Relaxed point defects in ThMgPN (P4/nmm)

Each is one defect in a periodic cell, named by the atoms that it adds and removes. Nearby atoms may have rearranged, and its site needn't be the most stable one. Unless it was free, the lattice is the bulk crystal's, which may come from another functional.

One interstitial P atom (Mg16N16P17Th16, charge +2, atomic moments summing to 0.4 μB), loosely relaxed in r2SCAN:
65
Lattice="-8.2597 -8.2597 0 8.2597 -8.2597 0 0 -8.2597 9.0649" pbc="T T T"
N -5.092 -11.388 0.002
N -1.056 -7.196 0.029
N -3.147 -5.143 0.01
N 1.03 -5.11 0.031
N -1.022 -3.017 0.009
N -3.08 -13.413 0.052
N -1.008 -11.347 0.054
N 3.1 -11.297 0.066
N 5.135 -9.262 0.063
N 1.032 -9.246 0.074
N 3.082 -7.196 0.079
N -1.087 -15.453 0.185
N 1.032 -13.335 0.184
Th -3.14 -7.251 1.071
Th 1.082 -3.027 1.064
Th -3.048 -11.375 1.214
Th 1.025 -11.276 1.246
Th 5.165 -11.331 1.193
Th 0.992 -7.162 1.209
Th 5.112 -7.189 1.245
Th 0.808 -15.236 1.464
P -0.948 -17.54 3.022
P 3.118 -13.474 3.027
P -5.088 -13.401 3.023
P -5.129 -9.293 3.011
P -1.026 -9.34 3.022
P 3.166 -9.33 3.002
P -1.028 -5.128 2.974
P -1.005 -13.419 3.11
Mg -0.965 -19.631 4.519
Mg -3.027 -17.568 4.499
Mg 5.213 -13.454 4.521
Mg -5.124 -11.353 4.543
Mg 3.145 -11.393 4.5
Mg -3.068 -9.299 4.548
Mg 1.083 -9.32 4.482
Mg -1 -7.233 4.458
Mg 3.157 -7.248 4.482
Mg 1.071 -5.164 4.466
Mg 1.091 -17.565 4.568
Mg -0.994 -15.508 4.624
Mg 3.145 -15.509 4.568
Mg -3.075 -13.43 4.618
Mg 1.087 -13.429 4.625
Mg -0.995 -11.349 4.617
P 5.233 -11.39 6.028
P 1.105 -7.269 5.953
P 1.077 -19.651 6.08
P -3.064 -15.533 6.061
P 1.09 -15.511 6.111
P 5.236 -15.493 6.078
P 1.112 -11.357 6.062
P -3.075 -11.348 6.118
Th -4.818 -17.865 7.705
Th -1.031 -21.652 8.025
Th -0.95 -17.544 7.961
Th 3.069 -17.491 7.992
Th 3.119 -13.471 7.963
Th -1.033 -13.393 7.974
Th -5.172 -13.224 7.961
Th -1.198 -9.251 7.957
P -6.689 -15.986 8.17
N -5.18 -15.58 8.822
N 1.148 -9.229 8.82
N -3.035 -17.593 9.061

One interstitial P atom (Mg16N16P17Th16, charge +4, atomic moments summing to 0.7 μB), loosely relaxed in r2SCAN:
65
Lattice="-8.2597 -8.2597 0 8.2597 -8.2597 0 0 -8.2597 9.0649" pbc="T T T"
N -1.054 -7.199 0.035
N -3.145 -5.146 0.015
N 1.032 -5.111 0.037
N -1.017 -3.02 0.02
N -3.08 -13.406 0.067
N 1.04 -13.384 0.143
N -1.015 -11.35 0.07
N 3.101 -11.295 0.075
N 1.036 -9.255 0.077
N 5.132 -9.265 0.075
N 3.089 -7.199 0.082
N -1.045 -15.46 0.152
Th -3.119 -7.247 1.044
Th 1.083 -3.049 1.05
Th -3.051 -11.372 1.242
Th 1.029 -11.283 1.242
Th 5.162 -11.33 1.201
Th 1.002 -7.173 1.204
Th 5.112 -7.193 1.245
Th 0.767 -15.204 1.507
P -0.944 -17.541 3
P 3.119 -13.474 3.007
P -5.139 -9.28 2.977
P 3.132 -9.296 3.039
P -0.956 -5.202 3.042
P -5.127 -13.438 3.058
P -1.002 -13.419 3.104
P -0.991 -9.296 3.06
Mg -0.951 -19.628 4.519
Mg -3.017 -17.568 4.487
Mg -5.06 -15.511 4.54
Mg 5.208 -13.468 4.523
Mg 3.145 -11.402 4.49
Mg -5.126 -11.336 4.527
Mg 1.086 -9.364 4.54
Mg -3.086 -9.295 4.534
Mg 1.092 -17.556 4.559
Mg -0.992 -15.513 4.631
Mg 3.135 -15.508 4.559
Mg -7.165 -13.365 4.554
Mg -3.074 -13.433 4.619
Mg 1.092 -13.429 4.634
Mg -0.993 -11.348 4.619
Mg -1.059 -7.254 4.55
P 5.248 -11.404 6.014
P 1.085 -19.613 6.107
P -3.047 -15.543 6.081
P 1.087 -15.508 6.115
P 5.195 -15.5 6.109
P 1.117 -11.373 6.084
P -3.08 -11.345 6.108
P 1.085 -7.246 6.073
Th -4.771 -17.913 7.666
Th -5.142 -13.176 7.919
Th -1.244 -9.281 7.924
Th -1.048 -21.637 8.009
Th -0.934 -17.544 7.957
Th 3.066 -17.486 7.982
Th 3.118 -13.487 7.956
Th -1.027 -13.393 7.961
P -6.72 -15.953 8.123
N -5.226 -15.567 8.637
N 1.14 -9.179 8.65
N -5.096 -19.635 9.057
N -3.048 -17.592 9.052

One interstitial Th atom (Mg16N16P16Th17, charge +4), loosely relaxed in r2SCAN:
65
Lattice="-8.2597 -8.2597 0 8.2597 -8.2597 0 0 -8.2597 9.0649" pbc="T T T"
N 3.088 -11.432 0.015
N 1.006 -13.441 0.201
N -5.173 -7.239 0.175
Th -3.136 -11.394 1.065
Th 5.346 -11.187 1.116
Th -2.871 -7.439 1.145
Th 1.069 -7.193 1.07
Th 5.109 -7.212 1.068
Th 1.055 -3.153 1.067
Th 0.76 -15.77 1.199
Th 3.007 -13.492 1.183
Th 0.809 -11.118 1.163
P -5.172 -13.431 2.901
P -1.048 -17.566 2.99
P -0.978 -13.434 3.003
P -1.032 -9.294 2.983
P 3.085 -9.344 2.995
P -5.176 -9.246 2.997
P -1.085 -5.169 2.998
P 3.124 -13.412 3.845
Mg -3.088 -13.433 4.383
Mg -5.174 -11.351 4.388
Mg 3.086 -7.238 4.425
Mg 1.023 -5.171 4.432
Mg 1.027 -17.576 4.525
Mg -1.051 -15.496 4.522
Mg -1.04 -11.36 4.5
Mg 7.243 -11.36 4.513
Mg -3.096 -9.304 4.492
Mg 1.029 -9.271 4.533
Mg 5.16 -9.28 4.51
Mg -1.008 -7.236 4.524
Mg 3.098 -15.626 4.769
Mg 0.904 -13.427 4.766
Mg 5.319 -13.426 4.796
Mg 3.096 -11.211 4.787
P 1.101 -19.678 6.029
P -3.156 -15.426 6.025
P -3.152 -11.411 5.999
P 1.094 -7.169 6.045
P 0.93 -15.591 6.127
P 5.269 -15.615 6.128
P 0.919 -11.264 6.131
P 5.276 -11.242 6.135
Th -4.997 -13.307 7.384
Th -1.035 -17.561 7.785
Th 3.107 -13.421 7.843
Th -1.044 -9.306 7.785
Th -0.977 -21.698 7.941
Th 3.087 -17.582 7.895
Th -5.173 -17.503 7.934
Th -1.045 -13.437 7.887
N -1.042 -19.593 9.017
N -3.075 -17.561 9.013
N 5.163 -17.563 9.005
N 1.01 -17.536 9.003
N -1.013 -15.509 9.002
N 3.094 -15.496 8.985
N 7.196 -15.536 9.02
N -3.17 -13.43 9.038
N 1.031 -13.43 8.986
N 5.172 -13.429 8.996
N -1.031 -11.359 9.001
N 3.095 -11.351 8.995
N 0.99 -9.326 9.013

One interstitial Th atom (Mg16N16P16Th17, charge +3, atomic moments summing to 0.5 μB), loosely relaxed in r2SCAN:
65
Lattice="-8.2597 -8.2597 0 8.2597 -8.2597 0 0 -8.2597 9.0649" pbc="T T T"
N -3.139 -5.17 0.004
N 3.094 -11.402 0.06
N -5.166 -7.23 0.138
N 1.003 -13.433 0.204
Th -3.145 -11.403 1.064
Th 5.364 -11.172 1.121
Th -2.873 -7.44 1.14
Th 1.075 -7.189 1.063
Th 5.108 -7.2 1.064
Th 1.068 -3.154 1.063
Th 0.78 -15.746 1.188
Th 3.052 -13.455 1.171
Th 0.803 -11.125 1.169
P -5.174 -13.429 2.825
P -1.042 -17.565 2.982
P -1.011 -13.43 3.022
P -5.175 -9.265 3.01
P -1.036 -9.294 2.98
P 3.085 -9.331 3.005
P -1.071 -5.169 3.002
P 3.1 -13.422 3.868
Mg -3.138 -13.429 4.431
Mg -5.169 -11.395 4.43
Mg 3.091 -7.198 4.441
Mg 1.065 -5.168 4.45
Mg 1.026 -17.585 4.524
Mg -1.064 -15.498 4.516
Mg -1.059 -11.358 4.508
Mg 7.249 -11.362 4.511
Mg -3.097 -9.315 4.502
Mg 1.027 -9.268 4.526
Mg 5.161 -9.278 4.506
Mg -1.006 -7.234 4.516
Mg 3.093 -15.634 4.774
Mg 0.886 -13.427 4.77
Mg 5.311 -13.427 4.782
Mg 3.093 -11.214 4.78
P 1.073 -19.66 6.043
P -3.137 -15.463 6.033
P -3.133 -11.386 6.026
P 1.075 -7.189 6.048
P 0.919 -15.595 6.123
P 5.274 -15.609 6.124
P 0.917 -11.259 6.124
P 5.275 -11.246 6.126
Th -5.045 -13.381 7.356
Th -1.033 -17.563 7.781
Th 3.105 -13.426 7.824
Th -1.037 -9.3 7.782
Th -0.973 -21.693 7.934
Th 3.09 -17.606 7.902
Th -5.17 -17.5 7.921
Th -1.059 -13.433 7.889
N -1.047 -19.597 9.019
N -3.077 -17.566 9.013
N 5.173 -17.554 9.007
N 1.01 -17.541 9.008
N -1.013 -15.513 9.003
N 3.096 -15.499 8.972
N 7.204 -15.526 9.021
N 1.029 -13.429 8.971
N 5.171 -13.429 8.977
N -1.02 -11.35 9.002
N 3.096 -11.354 8.976
N 1.001 -9.318 9.013

One interstitial Mg atom (Mg17N16P16Th16, charge +2), loosely relaxed in r2SCAN:
65
Lattice="-8.2597 -8.2597 0 8.2597 -8.2597 0 0 -8.2597 9.0649" pbc="T T T"
N 3.095 -11.461 0.039
N -3.203 -5.169 0.027
N 1.112 -13.431 0.069
N -5.166 -7.148 0.062
Th 0.929 -15.597 1.135
Mg 3.061 -13.448 1.107
Th -3.115 -11.377 1.085
Th 0.936 -11.269 1.129
Th 5.239 -11.285 1.131
Th -3.013 -7.322 1.127
Th 1.042 -7.219 1.087
Th 5.143 -7.227 1.09
Th 1.039 -3.121 1.091
P -5.163 -13.424 2.941
P -1.032 -17.553 2.993
P -1.008 -13.423 3.001
P -5.163 -9.27 3.001
P -1.033 -9.294 2.993
P 3.094 -9.315 3
P -1.056 -5.165 3.003
P 3.114 -13.414 3.401
Mg -3.092 -13.425 4.449
Mg -5.165 -11.354 4.448
Mg 1.033 -17.56 4.52
Mg -1.04 -15.488 4.517
Mg -1.041 -11.358 4.517
Mg 7.238 -11.354 4.515
Mg -3.094 -9.301 4.517
Mg 1.031 -9.285 4.522
Mg 5.168 -9.285 4.514
Mg -1.023 -7.233 4.519
Mg 3.096 -7.233 4.453
Mg 1.03 -5.164 4.456
Mg 0.966 -13.422 4.648
Mg 3.101 -15.558 4.651
Mg 5.246 -13.421 4.667
Mg 3.101 -11.28 4.661
P 1.071 -19.652 6.032
P -3.129 -15.455 6.031
P -3.132 -11.393 6.03
P 1.072 -7.193 6.033
P 0.986 -15.532 6.087
P 5.214 -15.541 6.092
P 0.983 -11.314 6.09
P 5.219 -11.302 6.094
Th -5.127 -13.414 7.562
Th -0.977 -21.691 7.944
Th -1.034 -17.56 7.87
Th 3.095 -17.601 7.934
Th -5.167 -17.508 7.94
Th -1.067 -13.431 7.933
Th 3.102 -13.428 7.909
Th -1.037 -9.303 7.858
N -1.03 -19.614 9.034
N -3.094 -17.551 9.032
N 1.023 -17.558 9.03
N 5.164 -17.57 9.031
N -1.036 -15.498 9.031
N 3.098 -15.505 9.025
N 7.225 -15.509 9.033
N 1.019 -13.427 9.023
N 5.173 -13.431 9.027
N -1.041 -11.36 9.032
N 3.095 -11.35 9.027
N 1.015 -9.302 9.03

N in place of one Th atom (Mg16N17P16Th15, charge +1), loosely relaxed in r2SCAN:
64
Lattice="-8.2597 -8.2597 0 8.2597 -8.2597 0 0 -8.2597 9.0649" pbc="T T T"
N 3.024 -11.388 0.039
N 5.196 -9.21 0.04
N -1.012 -7.225 0.018
N 1.032 -5.18 0.016
N -3.062 -5.124 0.01
N -1.061 -3.129 0.016
N -5.105 -11.421 0.052
N -3.03 -9.342 0.052
N 1.036 -9.29 0.059
N 3.096 -7.228 0.065
N -0.685 -15.416 0.239
N 0.985 -13.765 0.23
N 0.211 -14.652 0.313
Th 5.174 -11.365 1.168
Th -3.104 -11.347 1.176
Th 1.042 -11.229 1.216
Th -3.136 -7.243 1.153
Th 0.995 -7.191 1.196
Th 5.027 -7.234 1.226
Th 1.055 -3.058 1.155
P -1.094 -17.617 2.996
P -5.143 -13.467 3.046
P -1.094 -13.355 3.002
P 3.167 -13.349 3.007
P -5.081 -9.375 3.015
P -0.992 -9.306 3.047
P -1.004 -5.19 3.027
P 3.103 -9.293 3.056
Mg 1.044 -17.55 4.435
Mg -1.007 -15.489 4.406
Mg 3.093 -15.491 4.424
Mg 1.038 -13.44 4.415
Mg 5.172 -13.432 4.504
Mg 7.244 -11.363 4.499
Mg -3.071 -17.56 4.574
Mg -5.153 -15.496 4.602
Mg -7.213 -13.433 4.563
Mg -3.073 -13.424 4.561
Mg -5.143 -11.374 4.571
Mg -1.033 -11.375 4.561
Mg 3.111 -11.372 4.578
Mg -3.083 -9.312 4.575
Mg 1.042 -9.298 4.601
Mg -1.024 -7.239 4.561
P 1.045 -15.496 5.99
P 1.022 -19.619 6.061
P -3.042 -15.492 6.054
P 5.163 -15.473 6.059
P -3.088 -11.371 6.13
P 1.039 -11.403 6.057
P 5.197 -11.377 6.104
P 1.026 -7.22 6.125
Th -1.299 -21.417 7.652
Th -1.033 -17.489 7.935
Th -4.977 -13.489 7.905
Th -1.005 -13.442 7.933
Th 3.037 -13.416 7.936
Th -0.952 -9.471 7.909
Th -5.195 -17.509 8.001
Th 3.103 -17.547 7.95
N -4.927 -15.449 8.892
N 1.001 -9.52 8.895
N -0.954 -19.69 8.998
N 5.232 -13.498 9

N in place of one Th atom (Mg16N17P16Th15, charge -1), loosely relaxed in r2SCAN:
64
Lattice="-8.2597 -8.2597 0 8.2597 -8.2597 0 0 -8.2597 9.0649" pbc="T T T"
N -1.06 -11.349 0.026
N -3.089 -9.323 0.028
N 1.027 -9.29 0.017
N -1.028 -7.234 0.018
N 3.104 -7.233 0.047
N 1.026 -5.16 0.044
N 5.191 -5.24 0.029
N -3.043 -5.122 0.049
N 3.022 -3.071 0.033
N 3.141 -11.304 0.052
N 0.237 -16.282 0.587
Th -3.1 -11.36 1.148
Th 1.045 -11.4 1.155
Th 5.161 -11.358 1.176
Th 1.01 -7.251 1.163
Th 5.135 -7.263 1.165
Th -3.138 -7.214 1.153
Th 0.995 -3.127 1.166
P -1.133 -17.645 3.042
P -5.165 -13.426 3.035
P -1.101 -13.365 2.987
P 3.182 -13.332 3.027
P -5.11 -9.369 2.99
P -1.013 -9.267 3.033
P 3.116 -9.261 3.053
P -1.011 -5.143 3.053
Mg 1.026 -17.543 4.412
Mg -1.021 -15.489 4.407
Mg 3.084 -15.486 4.406
Mg 1.036 -13.427 4.417
Mg -3.083 -13.41 4.548
Mg -1.034 -11.36 4.498
Mg -5.153 -11.348 4.549
Mg -3.105 -9.294 4.5
Mg -1.054 -19.615 4.6
Mg -3.097 -17.563 4.605
Mg -5.149 -15.473 4.571
Mg -7.219 -13.408 4.569
Mg 5.164 -13.402 4.586
Mg 3.116 -11.348 4.582
Mg 1.045 -9.281 4.551
Mg -1.03 -7.215 4.552
P 1.043 -19.576 6.043
P -3.049 -15.468 6.043
P 1.041 -15.479 5.966
P 5.14 -15.509 6.034
P 1.012 -11.37 6.037
P -3.076 -11.34 6.074
P 1.035 -7.222 6.074
P 5.152 -11.362 6.152
Th -1.189 -9.452 7.734
Th 3.061 -17.57 7.939
Th -1.048 -13.463 7.938
Th -0.916 -21.66 7.997
Th -1.044 -17.566 7.956
Th -5.143 -17.442 8.002
Th -5.189 -13.454 7.997
Th 3.1 -13.424 7.971
N 1.04 -21.465 8.93
N -4.944 -15.482 8.931
N 5.182 -17.524 9.028
N 7.446 -15.692 9.026
N -1.001 -11.338 9.029
N 0.827 -9.077 9.029

N in place of one Th atom (Mg16N17P16Th15, charge -3), loosely relaxed in r2SCAN:
64
Lattice="-8.2597 -8.2597 0 8.2597 -8.2597 0 0 -8.2597 9.0649" pbc="T T T"
N -1.046 -11.349 0.037
N -3.082 -9.312 0.037
N 1.032 -9.282 0.021
N -1.016 -7.229 0.018
N 3.116 -7.232 0.047
N 5.188 -5.228 0.031
N 1.027 -5.143 0.049
N 3.037 -3.077 0.035
N 3.15 -11.3 0.056
N -3.034 -5.114 0.053
N -0.207 -16.748 0.531
Th -3.096 -11.361 1.129
Th 1.051 -11.402 1.144
Th 5.24 -7.294 1.104
Th -3.134 -7.212 1.145
Th 1.029 -7.232 1.147
Th 0.967 -3.016 1.102
Th 5.18 -11.341 1.166
P -5.152 -13.405 3.014
P -1.082 -13.37 2.996
P 3.181 -13.333 3.042
P -5.114 -9.345 2.993
P -1.007 -9.263 3.033
P 3.126 -9.273 3.07
P -1.021 -5.129 3.07
P -1.154 -17.658 3.156
Mg 1.024 -17.547 4.44
Mg -1.031 -15.489 4.442
Mg 3.091 -15.481 4.416
Mg 1.039 -13.423 4.425
Mg -5.135 -15.455 4.533
Mg -7.203 -13.389 4.533
Mg -3.082 -13.398 4.527
Mg -1.029 -11.353 4.501
Mg -5.144 -11.341 4.528
Mg -3.096 -9.288 4.503
Mg -1.023 -7.207 4.547
Mg 5.163 -13.4 4.599
Mg 3.114 -11.349 4.594
Mg 1.051 -9.275 4.55
Mg -1.061 -19.626 4.671
Mg -3.114 -17.569 4.679
P 1.077 -19.578 6.045
P 1.048 -15.472 5.973
P 5.147 -15.508 6.028
P -3.061 -15.432 6.047
P 1.009 -11.368 6.031
P 1.064 -7.191 6.022
P -3.084 -11.345 6.051
P 5.125 -11.384 6.181
Th -1.136 -9.396 7.744
Th 3.074 -17.566 7.948
Th -1.039 -13.448 7.946
Th -0.878 -21.763 8.015
Th -1.052 -17.578 7.977
Th -5.239 -17.409 8.015
Th -5.166 -13.437 7.991
Th 3.114 -13.41 7.99
N 1.085 -21.453 8.94
N -7.311 -17.325 8.944
N -4.923 -15.439 8.945
N -0.83 -23.846 8.965
N 5.147 -17.551 9.024
N -1.024 -11.371 9.024

N in place of one Th atom (Mg16N17P16Th15, charge -5), loosely relaxed in r2SCAN:
64
Lattice="-8.2597 -8.2597 0 8.2597 -8.2597 0 0 -8.2597 9.0649" pbc="T T T"
N -3.237 -13.393 0.135
N -5.182 -11.354 0.082
N -1.116 -11.329 0.09
N 3.185 -11.327 0.094
N -3.08 -9.29 0.072
N 1.031 -9.317 0.073
N 5.139 -9.293 0.068
N -0.984 -7.23 0.056
N 3.054 -7.231 0.061
N 1.031 -5.162 0.104
N -2.959 -5.129 0.127
N -1.007 -3.092 0.075
Th 1.032 -11.45 1.05
Th -3.136 -11.31 1.214
Th 5.199 -11.302 1.215
Th -3.11 -7.224 1.193
Th 1.031 -7.235 1.206
Th 5.168 -7.225 1.201
Th 1.03 -3.006 1.209
P -1.112 -17.618 3.038
P -1.152 -13.427 3.016
P 3.228 -13.424 3.024
P -5.071 -9.352 3.036
P -1.106 -9.436 3.026
P 3.174 -9.439 3.026
P -5.337 -13.493 3.252
P -0.856 -5.232 3.256
Mg 1.041 -17.449 4.393
Mg 1.038 -13.485 4.352
Mg 1.036 -9.577 4.372
Mg -1.06 -15.495 4.483
Mg 3.133 -15.494 4.484
Mg -0.941 -19.618 4.604
Mg -3.083 -17.631 4.607
Mg -3.184 -13.478 4.557
Mg 5.26 -13.474 4.565
Mg -1.087 -11.475 4.603
Mg 3.158 -11.471 4.606
Mg -5.244 -11.359 4.594
Mg -3.103 -9.372 4.61
Mg -0.96 -7.387 4.559
Mg 3.029 -7.388 4.553
Mg -7.228 -13.521 5.303
P -3.086 -15.545 6.043
P 5.158 -15.547 6.046
P 1.036 -15.445 5.965
P 1.037 -11.549 6.006
P 1.037 -7.763 5.953
P 1.047 -19.268 6.079
P -3.132 -11.432 6.115
P 5.203 -11.417 6.121
N 1.03 -22.093 7.444
Th -1.217 -21.696 7.963
Th -1.05 -17.568 8.017
Th 3.115 -17.569 8.015
Th -5.238 -17.431 8.045
Th -4.975 -13.431 7.958
Th -0.987 -13.382 8.022
Th 3.055 -13.379 8.029
Th -0.95 -9.172 8.05
N 1.035 -21.309 8.599
N -4.892 -15.428 8.983
N 6.954 -15.431 8.993
N 1.036 -9.433 9.029

N in place of one Th atom (Mg16N17P16Th15, charge -2, atomic moments summing to 0.7 μB), loosely relaxed in r2SCAN:
64
Lattice="-8.2597 -8.2597 0 8.2597 -8.2597 0 0 -8.2597 9.0649" pbc="T T T"
N -1.058 -11.353 0.026
N -3.092 -9.32 0.027
N 1.025 -9.288 0.016
N -1.026 -7.233 0.015
N 3.11 -7.232 0.043
N 5.185 -5.229 0.024
N -3.049 -5.127 0.047
N 1.025 -5.147 0.043
N 3.034 -3.076 0.028
N 3.131 -11.31 0.052
N 0.203 -16.317 0.633
Th -3.099 -11.36 1.143
Th 1.04 -11.403 1.146
Th 5.196 -7.277 1.133
Th -3.142 -7.217 1.144
Th 1.017 -7.239 1.148
Th 0.981 -3.062 1.133
Th 5.156 -11.359 1.169
P -5.152 -13.413 3.027
P -1.095 -13.363 2.994
P 3.18 -13.337 3.035
P -5.107 -9.362 2.994
P -1.01 -9.268 3.038
P -1.142 -17.656 3.066
P 3.117 -9.276 3.056
P -1.021 -5.144 3.056
Mg 1.023 -17.549 4.414
Mg -1.026 -15.494 4.409
Mg 3.083 -15.489 4.411
Mg 1.035 -13.431 4.422
Mg -5.141 -15.469 4.544
Mg -7.211 -13.402 4.543
Mg -3.08 -13.402 4.547
Mg -1.034 -11.358 4.509
Mg -5.146 -11.346 4.547
Mg -3.1 -9.296 4.508
Mg -1.06 -19.623 4.615
Mg -3.103 -17.573 4.622
Mg 5.162 -13.405 4.591
Mg 3.114 -11.353 4.589
Mg 1.051 -9.28 4.552
Mg -1.025 -7.212 4.551
P 1.05 -19.579 6.036
P -3.052 -15.462 6.035
P 1.036 -15.486 5.965
P 5.14 -15.511 6.032
P 1.011 -11.374 6.037
P 1.052 -7.207 6.041
P -3.074 -11.336 6.08
P 5.144 -11.373 6.159
Th -1.137 -9.395 7.789
Th -1.049 -13.45 7.95
Th -0.909 -21.709 8
Th -1.052 -17.572 7.963
Th 3.07 -17.571 7.951
Th -5.194 -17.432 8.001
Th -5.19 -13.452 7.998
Th 3.101 -13.421 7.972
N 1.048 -21.467 8.933
N -4.943 -15.471 8.932
N 5.161 -17.55 9.04
N 7.406 -15.663 9.005
N -1.023 -11.352 9.043
N 0.867 -9.094 8.985

N in place of one Th atom (Mg16N17P16Th15, charge -4, atomic moments summing to 0.6 μB), loosely relaxed in r2SCAN:
64
Lattice="-8.2597 -8.2597 0 8.2597 -8.2597 0 0 -8.2597 9.0649" pbc="T T T"
N -5.174 -11.376 0.096
N -1.093 -11.375 0.069
N 3.153 -11.371 0.069
N 1.03 -9.357 0.094
N -3.073 -9.321 0.069
N 5.127 -9.323 0.068
N -0.988 -7.259 0.065
N 3.052 -7.259 0.066
N -2.954 -5.151 0.14
N 1.03 -5.18 0.119
N 5.012 -5.153 0.146
N -1.018 -3.114 0.094
Th 1.029 -11.472 1.046
Th -3.14 -11.331 1.23
Th 5.191 -11.326 1.224
Th -3.119 -7.261 1.195
Th 1.027 -7.259 1.216
Th 5.17 -7.26 1.199
Th 1.029 -3.027 1.217
P -1.133 -17.597 3.013
P -1.136 -13.408 3.015
P 3.213 -13.404 3.023
P -1.068 -9.409 3.042
P 3.14 -9.413 3.042
P -5.045 -9.334 3.02
P -5.315 -13.478 3.26
P -0.867 -5.215 3.263
Mg 1.043 -17.42 4.335
Mg 1.039 -13.481 4.379
Mg 1.039 -9.545 4.449
Mg -1.059 -15.485 4.483
Mg 3.137 -15.482 4.485
Mg -0.961 -19.581 4.593
Mg -3.092 -17.611 4.604
Mg -3.164 -13.461 4.562
Mg 5.244 -13.455 4.563
Mg -1.073 -11.46 4.611
Mg 3.148 -11.458 4.615
Mg -5.218 -11.328 4.588
Mg -3.087 -9.352 4.611
Mg -0.96 -7.364 4.586
Mg 3.036 -7.364 4.584
Mg -7.223 -13.475 5.196
P 1.045 -19.234 6.031
P 1.038 -15.453 5.972
P 1.038 -11.542 6.037
P 1.04 -7.701 6.026
P -3.076 -15.53 6.054
P 5.156 -15.527 6.053
P -3.12 -11.414 6.124
P 5.198 -11.399 6.127
N 1.031 -21.842 7.277
Th -1.282 -21.726 7.968
Th -1.044 -17.588 8.006
Th 3.107 -17.588 8.001
Th -4.915 -13.463 7.959
Th -0.974 -13.405 8.032
Th 3.037 -13.404 8.033
Th -5.25 -17.466 8.057
Th -0.943 -9.208 8.061
N 1.03 -21.435 8.563
N -4.901 -15.442 8.971
N 6.959 -15.445 8.978
N 1.034 -9.455 9.046

N in place of one Mg atom (Mg15N17P16Th16, charge +1), loosely relaxed in r2SCAN:
64
Lattice="-8.2597 -8.2597 0 8.2597 -8.2597 0 0 -8.2597 9.0649" pbc="T T T"
N -3.11 -13.385 0.049
N -1.062 -11.329 0.015
N -7.233 -9.279 0.037
N 5.145 -9.261 0.015
N -5.165 -7.207 -0.001
N -1.039 -15.461 0.056
N -5.174 -11.331 0.073
N -3.126 -9.276 0.063
Th 1.035 -15.44 1.144
Th 1.033 -11.31 1.089
Th 5.117 -11.317 1.127
Th -3.092 -7.154 1.132
Th 0.988 -7.201 1.079
Th 5.12 -7.202 1.145
Th 0.971 -3.115 1.11
Th -3.088 -11.358 1.186
P 3.137 -13.417 2.88
P -1.079 -17.628 2.988
P -5.148 -13.4 3.013
P -1.044 -13.394 2.986
P 3.121 -9.291 3.004
P -1.07 -5.232 2.998
P -1.126 -9.247 3.063
P -5.338 -9.016 3.122
Mg 1.108 -13.391 4.315
Mg -0.994 -15.491 4.367
Mg 0.837 -17.732 4.531
Mg -5.105 -15.492 4.531
Mg -3.078 -13.398 4.541
Mg 7.112 -11.504 4.531
Mg -5.175 -11.356 4.545
Mg 3.123 -11.383 4.488
Mg -1.087 -11.304 4.535
Mg 1.038 -9.306 4.504
Mg 1.035 -5.197 4.49
Mg -3.083 -17.583 4.575
Mg 5.013 -13.627 4.571
Mg -1 -7.228 4.616
Mg -3.283 -9.052 4.723
N 2.814 -16.762 4.787
P 1.816 -15.596 5.526
P 0.979 -19.67 6.037
P -2.939 -15.485 6.021
P 1.031 -11.455 5.994
P -3.151 -11.308 6.036
P 5.108 -11.404 6.07
P 1.137 -7.256 6.06
P 5.382 -15.409 6.287
Th -1.066 -21.682 7.937
Th -1.117 -17.571 7.949
Th 3.121 -17.496 7.887
Th -5.199 -13.395 7.916
Th 3.131 -13.38 7.934
Th -1.097 -13.345 7.914
Th -1.049 -9.217 7.948
Th -5.185 -17.542 7.965
N 1.024 -21.644 9.05
N 3.082 -19.574 9.023
N 1.003 -17.513 8.987
N -1.058 -15.454 8.984
N -3.119 -13.382 9.038
N 1.003 -13.404 8.992
N 3.078 -15.45 9.054
N -1.063 -11.332 9.054

N in place of one Mg atom (Mg15N17P16Th16, charge +3), relaxed in r2SCAN:
64
Lattice="-8.2597 -8.2597 0 8.2597 -8.2597 0 0 -8.2597 9.0649" pbc="T T T"
N 1.039 -13.397 0.044
N -7.22 -9.313 0.045
N -3.113 -9.316 0.042
N -5.164 -7.226 0.001
N -3.112 -5.135 0.043
N -5.163 -11.364 0.069
N 3.097 -11.346 0.068
Th 1.023 -15.485 1.136
Th -3.074 -11.426 1.131
Th 1.002 -11.281 1.122
Th 5.186 -11.284 1.127
Th -3.095 -7.225 1.13
Th 1.005 -7.225 1.086
Th 5.181 -7.226 1.087
Th 1.001 -3.169 1.124
P -1.02 -17.575 2.986
P -1.02 -13.393 2.986
P -5.164 -13.322 3.04
P 3.096 -9.388 3.041
P -1.042 -9.312 2.981
P -1.043 -5.139 2.982
P 3.099 -14.001 3.318
P -5.161 -8.708 3.317
Mg -1.01 -15.484 4.397
Mg -1.059 -7.225 4.398
Mg 0.974 -17.603 4.538
N 3.105 -15.485 4.527
Mg -7.241 -13.402 4.531
Mg -3.082 -13.4 4.527
Mg 0.975 -13.365 4.537
Mg 5.225 -13.362 4.53
Mg -1.03 -11.354 4.526
Mg 7.23 -11.355 4.526
Mg -3.035 -9.349 4.529
Mg 1.019 -9.307 4.531
Mg 5.178 -9.309 4.527
Mg 3.094 -7.225 4.517
Mg 3.097 -11.385 4.663
Mg -5.162 -11.324 4.662
P 1.641 -15.484 5.746
P 4.591 -15.485 5.744
P -3.011 -15.484 6.012
P 0.941 -7.225 6.02
P 1.008 -19.601 6.079
P 1.006 -11.369 6.078
P 5.194 -11.366 6.076
P -3.066 -11.344 6.076
Th -0.968 -21.657 7.934
Th -1.104 -17.578 7.93
Th 3.101 -17.555 7.924
Th -1.105 -13.393 7.93
Th 3.101 -13.415 7.921
Th -0.967 -9.313 7.935
Th -5.165 -17.575 7.974
Th -5.164 -13.397 7.977
N 1.006 -17.534 9.008
N 5.183 -17.538 9.019
N -1.041 -15.485 8.993
N 7.234 -15.485 8.994
N 1.007 -13.434 9.008
N 5.182 -13.431 9.02
N -1.035 -19.614 9.06
N 3.097 -15.484 9.057
N -1.034 -11.357 9.059
